Relaxed structures: V2STe2

Films of V2STe2 with (11-20) faces were cut to different thicknesses. Each has the bulk's composition, and bare surfaces. Indices refer to the conventional cell of the ordered crystal (P-6m2). The in-plane lattice was held at the bulk's, and all atoms relaxed.

The (11-20) surface of V2STe2 (P-6m2), 3.8 Å film, spin-polarized, relaxed in PBEsol (VASP):
10
Lattice="8.7055 0 0 0 6.5054 0 0 0 14.878" pbc="T T F"
S 4.353 3.044 6.1
Te 1.802 5.743 6.308
Te 6.903 5.743 6.308
V 4.353 5.13 6.93
V 0 0.94 7.36
V 0 4.193 7.518
V 4.353 1.878 7.947
Te 1.802 2.491 8.57
Te 6.903 2.491 8.57
S 4.353 6.297 8.778

The (11-20) surface of V2STe2 (P-6m2), 5.6 Å film, spin-polarized, relaxed in PBEsol (VASP):
15
Lattice="8.7055 0 0 0 6.5054 0 0 0 16.7559" pbc="T T F"
S 4.353 3.017 6.244
Te 1.9 5.553 6.376
Te 6.805 5.553 6.376
V 0 0.531 7.241
V 4.353 4.985 7.243
S 4.353 0.407 8.378
Te 1.565 2.436 8.378
Te 7.141 2.436 8.378
V 4.353 2.532 8.378
V 0 4.955 8.378
V 0 0.531 9.515
V 4.353 4.985 9.513
Te 1.9 5.553 10.38
Te 6.805 5.553 10.38
S 4.353 3.017 10.511

The (11-20) surface of V2STe2 (P-6m2), 7.5 Å film, spin-polarized, relaxed in PBEsol (VASP):
20
Lattice="8.7055 0 0 0 6.5054 0 0 0 18.6339" pbc="T T F"
S 4.353 2.893 6.4
Te 1.781 5.574 6.413
Te 6.925 5.574 6.413
V 4.353 4.939 7.125
V 0 0.328 8.041
S 4.353 0.385 8.092
V 0 4.453 8.056
Te 1.617 2.407 8.617
Te 7.089 2.407 8.617
V 4.353 2.482 8.621
Te 1.617 5.66 10.017
V 4.353 5.734 10.013
Te 7.089 5.66 10.017
S 4.353 3.638 10.542
V 0 1.201 10.578
V 0 3.581 10.593
V 4.353 1.686 11.509
Te 1.781 2.322 12.221
Te 6.925 2.322 12.221
S 4.353 6.145 12.234
